Relaxed structures: Fm-3m NaBr(100) on C2/m BaBiO3(010)

6 cells of NaBr(100) on 2 of BaBiO3(010), with [011] along [101]; the film is strained by +3.9% and −0.9% in the plane and −0.4% along its normal. The learned potential PET-MAD placed the film on the substrate, for up to three pairs of terminations. DFT then relaxed up to 6 Å on each side of the interface, with the rest of the substrate held and the rest of the film rigid, and the same atoms of each slab alone.

The interface (32 Ba, 32 Bi, 42 Br, 42 Na and 96 O atoms), relaxed in r2SCAN+rVV10:
244
Lattice="0.0505 8.6554 0 -12.3913 0 0 0 0 57.6" pbc="T T F"
O -10.957 4.199 6.943
O -4.761 4.199 6.943
O -7.599 4.461 6.945
O -1.403 4.461 6.945
Bi -9.278 4.327 8.028
Bi -3.083 4.327 8.028
Ba -6.231 2.465 8.124
Ba -0.035 2.465 8.124
Ba -12.32 6.196 8.129
Ba -6.125 6.196 8.129
Bi -9.249 8.652 8.062
Bi -3.053 8.652 8.062
O -8.943 2.245 8.412
O -2.747 2.245 8.412
O -9.607 6.408 8.414
O -3.412 6.408 8.414
O -10.836 0.267 9.425
O -4.64 0.267 9.425
O -7.713 8.381 9.428
O -1.517 8.381 9.428
O -10.831 4.05 9.741
O -4.635 4.05 9.741
O -7.698 4.601 9.741
O -1.502 4.601 9.741
Bi -6.199 0.001 11.109
Bi -0.003 0.001 11.109
Ba -9.316 2.186 11.122
Ba -3.121 2.186 11.122
Ba -9.225 6.464 11.121
Ba -3.029 6.464 11.121
O -6.571 2.261 11.156
O -0.375 2.261 11.156
Bi -6.17 4.329 11.19
Bi 0.025 4.329 11.19
O -11.965 6.398 11.156
O -5.77 6.398 11.156
O -10.887 3.981 12.639
O -4.691 3.981 12.639
O -7.649 4.675 12.639
O -1.454 4.675 12.639
O -10.773 0.347 12.731
O -4.577 0.347 12.731
O -7.764 8.308 12.731
O -1.568 8.308 12.731
Bi -9.293 0 14.218
Bi -3.098 0 14.218
O -8.829 2.077 14.218
O -2.634 2.077 14.218
Ba -12.338 2.172 14.218
Ba -6.142 2.172 14.218
Bi -9.268 4.328 14.218
Bi -3.073 4.328 14.218
Ba -6.199 6.483 14.218
Ba -0.003 6.483 14.218
O -9.707 6.579 14.218
O -3.512 6.579 14.218
O -10.773 0.347 15.705
O -4.577 0.347 15.705
O -7.764 8.308 15.705
O -1.568 8.308 15.705
O -10.887 3.981 15.798
O -4.691 3.981 15.798
O -7.649 4.675 15.798
O -1.454 4.675 15.798
Bi -6.196 0 17.285
Bi 0 0 17.285
Ba -9.322 2.155 17.285
Ba -3.126 2.155 17.285
O -6.635 2.251 17.285
O -0.439 2.251 17.285
Bi -6.17 4.328 17.285
Bi 0.025 4.328 17.285
O -11.902 6.404 17.285
O -5.706 6.404 17.285
Ba -9.215 6.5 17.285
Ba -3.019 6.5 17.285
O -10.887 3.981 18.772
O -4.691 3.981 18.772
O -7.649 4.675 18.772
O -1.454 4.675 18.772
O -10.773 0.347 18.864
O -4.577 0.347 18.864
O -7.764 8.308 18.864
O -1.568 8.308 18.864
Bi -9.293 0 20.351
Bi -3.098 0 20.351
O -8.829 2.077 20.351
O -2.634 2.077 20.351
Ba -12.338 2.172 20.351
Ba -6.142 2.172 20.351
Bi -9.268 4.328 20.351
Bi -3.073 4.328 20.351
Ba -6.199 6.483 20.351
Ba -0.003 6.483 20.351
O -9.707 6.579 20.351
O -3.512 6.579 20.351
O -10.773 0.347 21.838
O -4.577 0.347 21.838
O -7.764 8.308 21.838
O -1.568 8.308 21.838
O -10.887 3.981 21.931
O -4.691 3.981 21.931
O -7.649 4.675 21.931
O -1.454 4.675 21.931
Bi -6.196 0 23.418
Bi 0 0 23.418
Ba -9.322 2.155 23.418
Ba -3.126 2.155 23.418
O -6.635 2.251 23.418
O -0.439 2.251 23.418
Bi -6.17 4.328 23.418
Bi 0.025 4.328 23.418
O -11.902 6.404 23.418
O -5.706 6.404 23.418
Ba -9.215 6.5 23.418
Ba -3.019 6.5 23.418
O -10.887 3.981 24.905
O -4.691 3.981 24.905
O -7.649 4.675 24.905
O -1.454 4.675 24.905
O -10.773 0.347 24.997
O -4.577 0.347 24.997
O -7.764 8.308 24.997
O -1.568 8.308 24.997
Ba -0.006 2.122 26.425
O -3.452 6.576 26.448
O -8.957 2.079 26.51
Ba -6.196 2.099 26.471
O -2.762 2.073 26.513
Bi -9.358 4.328 26.549
Ba -6.181 6.517 26.508
Ba 0.009 6.492 26.459
O -9.649 6.578 26.458
Bi -9.246 8.65 26.452
Bi -3.071 8.65 26.452
Bi -3.18 4.331 26.557
O -11.231 4.187 27.825
O -5.069 4.204 27.826
O -10.839 0.233 27.896
O -4.642 0.221 27.918
O -7.714 8.387 27.89
O -1.518 8.374 27.867
O -1.911 4.5 28.646
O -8.106 4.484 28.734
O -0.321 2.095 29.097
O -6.523 2.069 29.163
O -12.122 6.557 29.154
O -5.923 6.592 29.223
Bi -0.038 0.006 29.441
Ba -3.029 1.926 29.546
Bi -0.047 4.319 29.534
Bi -6.249 0.011 29.582
Ba -9.303 1.942 29.56
Bi -6.224 4.315 29.578
Ba -9.38 6.781 29.597
Ba -3.118 6.798 29.613
O -10.903 0.139 30.731
O -4.594 0.146 30.727
O -7.901 8.624 30.684
O -1.569 8.617 30.688
Na -0.112 0.079 32.57
Na -8.381 0.054 32.875
Na -4.325 0.073 32.92
Br -2.251 2.429 32.868
Br -10.358 2.469 32.881
Br -2.271 6.325 32.913
Br -10.368 6.369 32.913
Br -6.358 2.348 32.982
Br -6.308 6.422 32.973
Na -0.11 4.403 33.186
Na -8.311 4.412 33.302
Na -4.34 4.367 33.281
Br -0.156 0.067 35.768
Br -8.425 0.062 35.875
Br -4.278 0.066 35.882
Na -10.468 2.212 35.879
Na -6.349 2.209 35.919
Na -2.203 2.211 35.884
Na -10.446 6.575 35.893
Na -6.314 6.569 35.913
Na -2.183 6.567 35.889
Br -0.131 4.388 35.993
Br -8.397 4.394 36.062
Br -4.258 4.382 36.05
Na -8.419 0.063 38.868
Na -4.288 0.063 38.868
Na -0.158 0.063 38.868
Br -10.471 2.227 38.868
Br -6.341 2.227 38.868
Br -2.21 2.227 38.868
Na -8.393 4.391 38.868
Na -4.263 4.391 38.868
Na -0.133 4.391 38.868
Br -10.446 6.554 38.868
Br -6.316 6.554 38.868
Br -2.185 6.554 38.868
Br -8.419 0.063 41.801
Br -4.288 0.063 41.801
Br -0.158 0.063 41.801
Na -10.471 2.227 41.801
Na -6.341 2.227 41.801
Na -2.21 2.227 41.801
Br -8.393 4.391 41.801
Br -4.263 4.391 41.801
Br -0.133 4.391 41.801
Na -10.446 6.554 41.801
Na -6.316 6.554 41.801
Na -2.185 6.554 41.801
Na -8.419 0.063 44.735
Na -4.288 0.063 44.735
Na -0.158 0.063 44.735
Br -10.471 2.227 44.735
Br -6.341 2.227 44.735
Br -2.21 2.227 44.735
Na -8.393 4.391 44.735
Na -4.263 4.391 44.735
Na -0.133 4.391 44.735
Br -10.446 6.554 44.735
Br -6.316 6.554 44.735
Br -2.185 6.554 44.735
Br -8.42 0.059 47.652
Br -4.29 0.059 47.652
Br -0.159 0.059 47.652
Na -10.461 2.23 47.691
Na -6.331 2.23 47.691
Na -2.201 2.23 47.691
Br -8.395 4.387 47.652
Br -4.264 4.387 47.652
Br -0.134 4.387 47.652
Na -10.436 6.558 47.691
Na -6.306 6.558 47.691
Na -2.175 6.558 47.691
Na -8.415 0.061 50.537
Na -4.284 0.061 50.537
Na -0.154 0.061 50.537
Na -8.39 4.388 50.537
Na -4.259 4.388 50.537
Na -0.129 4.388 50.537
Br -10.47 2.222 50.661
Br -6.339 2.222 50.661
Br -2.209 2.222 50.661
Br -10.444 6.55 50.661
Br -6.314 6.55 50.661
Br -2.184 6.55 50.661

The strained slab of Fm-3m NaBr(100) alone (42 Br and 42 Na atoms), relaxed in r2SCAN+rVV10:
84
Lattice="0.0505 8.6554 0 -12.3913 0 0 0 0 30.72" pbc="T T F"
Br -10.475 2.219 6.505
Br -6.343 2.219 6.505
Br -2.213 2.219 6.505
Br -10.451 6.547 6.505
Br -6.319 6.548 6.503
Br -2.19 6.547 6.505
Na -8.416 0.057 6.628
Na -4.288 0.059 6.631
Na -0.155 0.057 6.631
Na -8.396 4.383 6.63
Na -4.261 4.386 6.63
Na -0.134 4.383 6.632
Br -8.429 0.055 9.507
Br -4.299 0.058 9.508
Br -0.168 0.059 9.507
Na -10.481 2.222 9.464
Na -6.349 2.22 9.463
Na -2.218 2.225 9.464
Br -8.403 4.384 9.507
Br -4.273 4.386 9.507
Br -0.143 4.387 9.507
Na -6.323 6.549 9.464
Na -10.454 6.551 9.463
Na -2.192 6.553 9.465
Na -8.428 0.06 12.424
Na -4.298 0.06 12.424
Na -0.168 0.06 12.424
Br -10.481 2.224 12.424
Br -6.351 2.224 12.424
Br -2.22 2.224 12.424
Na -8.403 4.388 12.424
Na -4.273 4.388 12.424
Na -0.142 4.388 12.424
Br -10.456 6.551 12.424
Br -6.325 6.551 12.424
Br -2.195 6.551 12.424
Br -8.428 0.06 15.357
Br -4.298 0.06 15.357
Br -0.168 0.06 15.357
Na -10.481 2.224 15.357
Na -6.351 2.224 15.357
Na -2.22 2.224 15.357
Br -8.403 4.388 15.357
Br -4.273 4.388 15.357
Br -0.142 4.388 15.357
Na -10.456 6.551 15.357
Na -6.325 6.551 15.357
Na -2.195 6.551 15.357
Na -8.428 0.06 18.291
Na -4.298 0.06 18.291
Na -0.168 0.06 18.291
Br -10.481 2.224 18.291
Br -6.351 2.224 18.291
Br -2.22 2.224 18.291
Na -8.403 4.388 18.291
Na -4.273 4.388 18.291
Na -0.142 4.388 18.291
Br -10.456 6.551 18.291
Br -6.325 6.551 18.291
Br -2.195 6.551 18.291
Br -8.43 0.056 21.208
Br -4.299 0.056 21.208
Br -0.169 0.056 21.208
Na -10.471 2.227 21.247
Na -6.341 2.227 21.247
Na -2.21 2.227 21.247
Br -8.404 4.384 21.208
Br -4.274 4.384 21.208
Br -0.144 4.384 21.208
Na -10.446 6.554 21.247
Na -6.315 6.554 21.247
Na -2.185 6.554 21.247
Na -8.425 0.057 24.093
Na -4.294 0.057 24.093
Na -0.164 0.057 24.093
Na -8.399 4.385 24.093
Na -4.269 4.385 24.093
Na -0.139 4.385 24.093
Br -10.479 2.219 24.217
Br -6.349 2.219 24.217
Br -2.219 2.219 24.217
Br -10.454 6.546 24.217
Br -6.324 6.546 24.217
Br -2.193 6.546 24.217

The interface (32 Ba, 32 Bi, 42 Br, 42 Na and 96 O atoms), relaxed in r2SCAN+rVV10:
244
Lattice="0.0505 8.6554 0 -12.3913 0 0 0 0 57.6" pbc="T T F"
O -7.648 8.6 7.043
O -1.452 8.6 7.043
O -11.592 4.289 7.094
O -5.396 4.289 7.094
Bi -9.72 4.323 7.894
Bi -3.524 4.323 7.894
Ba -6.519 2.233 8.116
Ba -0.323 2.233 8.116
Ba -6.348 6.508 8.079
Ba -0.152 6.508 8.079
O -9.333 2.104 8.229
O -3.138 2.104 8.229
O -9.689 6.595 8.164
O -3.493 6.595 8.164
Bi -9.296 8.654 8.211
Bi -3.101 8.654 8.211
O -11.278 0.15 9.063
O -5.083 0.15 9.063
O -7.515 4.588 9.605
O -1.319 4.588 9.605
O -10.59 4.191 9.854
O -4.394 4.191 9.854
O -8.235 8.526 9.974
O -2.039 8.526 9.974
O -6.532 2.278 11.11
O -0.336 2.278 11.11
Bi -12.348 4.358 11.133
Bi -6.152 4.358 11.133
Bi -6.261 0.001 11.15
Bi -0.066 0.001 11.15
Ba -9.303 2.202 11.171
Ba -3.107 2.202 11.171
O -11.978 6.435 11.213
Ba -9.258 6.36 11.15
O -5.782 6.435 11.213
Ba -3.062 6.36 11.15
O -10.887 3.981 12.631
O -4.691 3.981 12.631
O -7.649 4.675 12.631
O -1.454 4.675 12.631
O -10.773 0.347 12.723
O -4.577 0.347 12.723
O -7.764 8.308 12.723
O -1.568 8.308 12.723
Bi -9.293 0 14.211
Bi -3.098 0 14.211
O -8.829 2.077 14.211
O -2.634 2.077 14.211
Ba -12.338 2.172 14.211
Ba -6.142 2.172 14.211
Bi -9.268 4.328 14.211
Bi -3.073 4.328 14.211
Ba -6.199 6.483 14.211
Ba -0.003 6.483 14.211
O -9.707 6.579 14.211
O -3.512 6.579 14.211
O -10.773 0.347 15.697
O -4.577 0.347 15.697
O -7.764 8.308 15.697
O -1.568 8.308 15.697
O -10.887 3.981 15.79
O -4.691 3.981 15.79
O -7.649 4.675 15.79
O -1.454 4.675 15.79
Bi -6.196 0 17.277
Bi 0 0 17.277
Ba -9.322 2.155 17.277
Ba -3.126 2.155 17.277
O -6.635 2.251 17.277
O -0.439 2.251 17.277
Bi -6.17 4.328 17.277
Bi 0.025 4.328 17.277
O -11.902 6.404 17.277
O -5.706 6.404 17.277
Ba -9.215 6.5 17.277
Ba -3.019 6.5 17.277
O -10.887 3.981 18.764
O -4.691 3.981 18.764
O -7.649 4.675 18.764
O -1.454 4.675 18.764
O -10.773 0.347 18.857
O -4.577 0.347 18.857
O -7.764 8.308 18.857
O -1.568 8.308 18.857
Bi -9.293 0 20.344
Bi -3.098 0 20.344
O -8.829 2.077 20.344
O -2.634 2.077 20.344
Ba -12.338 2.172 20.344
Ba -6.142 2.172 20.344
Bi -9.268 4.328 20.344
Bi -3.073 4.328 20.344
Ba -6.199 6.483 20.344
Ba -0.003 6.483 20.344
O -9.707 6.579 20.344
O -3.512 6.579 20.344
O -10.773 0.347 21.831
O -4.577 0.347 21.831
O -7.764 8.308 21.831
O -1.568 8.308 21.831
O -10.887 3.981 21.923
O -4.691 3.981 21.923
O -7.649 4.675 21.923
O -1.454 4.675 21.923
Bi -6.196 0 23.41
Bi 0 0 23.41
Ba -9.322 2.155 23.41
Ba -3.126 2.155 23.41
O -6.635 2.251 23.41
O -0.439 2.251 23.41
Bi -6.17 4.328 23.41
Bi 0.025 4.328 23.41
O -11.902 6.404 23.41
O -5.706 6.404 23.41
Ba -9.215 6.5 23.41
Ba -3.019 6.5 23.41
O -10.887 3.981 24.897
O -4.691 3.981 24.897
O -7.649 4.675 24.897
O -1.454 4.675 24.897
O -10.773 0.347 24.99
O -4.577 0.347 24.99
O -7.764 8.308 24.99
O -1.568 8.308 24.99
Ba -12.363 2.105 26.436
Bi -2.994 4.327 26.446
O -9.605 6.547 26.411
Ba -12.329 6.615 26.445
O -3.427 6.552 26.413
O -8.927 2.064 26.493
Ba -6.174 2.108 26.469
O -2.732 2.066 26.474
Bi -9.181 4.329 26.485
Ba -6.154 6.625 26.476
Bi -9.255 8.633 26.498
Bi -3.056 8.634 26.475
O -1 4.463 27.638
O -7.226 4.466 27.681
O -11.049 0.124 27.78
O -4.839 0.151 27.799
O -7.896 8.43 28.042
O -1.658 8.43 27.972
O -4.157 4.167 28.552
O -10.32 4.189 28.712
O -12.364 2.241 29.226
O -5.694 6.423 29.247
O -6.159 2.226 29.266
O -11.964 6.397 29.305
Bi -12.31 4.331 29.387
Bi -6.055 4.335 29.381
Ba -2.729 2.108 29.477
Ba -2.83 6.462 29.468
Ba -8.932 2.071 29.559
Ba -9.058 6.495 29.579
Bi -12.042 0.004 29.677
Bi -5.624 8.648 29.746
O -3.751 0.013 30.503
O -10.208 0.043 30.593
O -1.595 4.377 30.55
O -7.584 4.44 30.671
Na -2.957 0.034 32.735
Br -4.77 2.377 32.737
Br -0.572 2.071 32.819
Na -2.385 4.379 32.767
Br -4.773 6.419 32.815
Br -0.565 6.701 32.825
Na -10.79 0.063 32.855
Na -6.919 4.397 32.858
Br -8.884 2.243 32.97
Br -8.876 6.534 32.992
Na -6.818 0.057 33.125
Na -11.026 4.396 33.127
Br -10.948 0.067 35.849
Br -2.771 0.071 35.767
Na -0.653 2.159 35.785
Na -4.733 2.295 35.766
Br -6.822 4.39 35.844
Br -2.628 4.392 35.769
Na -4.713 6.499 35.786
Na -0.628 6.629 35.784
Br -6.81 0.073 35.892
Na -8.897 2.236 35.878
Br -10.978 4.393 35.9
Na -8.87 6.551 35.885
Na -10.971 0.067 38.766
Na -6.84 0.067 38.766
Na -2.71 0.067 38.766
Br -8.893 2.231 38.766
Br -4.763 2.231 38.766
Br -0.632 2.231 38.766
Na -10.946 4.395 38.766
Na -6.815 4.395 38.766
Na -2.685 4.395 38.766
Br -8.868 6.559 38.766
Br -4.737 6.559 38.766
Br -0.607 6.559 38.766
Br -10.971 0.067 41.7
Br -6.84 0.067 41.7
Br -2.71 0.067 41.7
Na -8.893 2.231 41.7
Na -4.763 2.231 41.7
Na -0.632 2.231 41.7
Br -10.946 4.395 41.7
Br -6.815 4.395 41.7
Br -2.685 4.395 41.7
Na -8.868 6.559 41.7
Na -4.737 6.559 41.7
Na -0.607 6.559 41.7
Na -10.971 0.067 44.633
Na -6.84 0.067 44.633
Na -2.71 0.067 44.633
Br -8.893 2.231 44.633
Br -4.763 2.231 44.633
Br -0.632 2.231 44.633
Na -10.946 4.395 44.633
Na -6.815 4.395 44.633
Na -2.685 4.395 44.633
Br -8.868 6.559 44.633
Br -4.737 6.559 44.633
Br -0.607 6.559 44.633
Br -10.972 0.064 47.551
Br -6.842 0.064 47.551
Br -2.711 0.064 47.551
Na -8.883 2.235 47.589
Na -4.753 2.235 47.589
Na -0.622 2.235 47.589
Br -10.947 4.391 47.551
Br -6.816 4.391 47.551
Br -2.686 4.391 47.551
Na -8.858 6.562 47.589
Na -4.728 6.562 47.589
Na -0.597 6.562 47.589
Na -10.967 0.065 50.435
Na -6.837 0.065 50.435
Na -2.706 0.065 50.435
Na -10.942 4.393 50.435
Na -6.812 4.393 50.435
Na -2.681 4.393 50.435
Br -8.892 2.227 50.559
Br -4.761 2.227 50.559
Br -0.631 2.227 50.559
Br -8.866 6.554 50.559
Br -4.736 6.554 50.559
Br -0.606 6.554 50.559
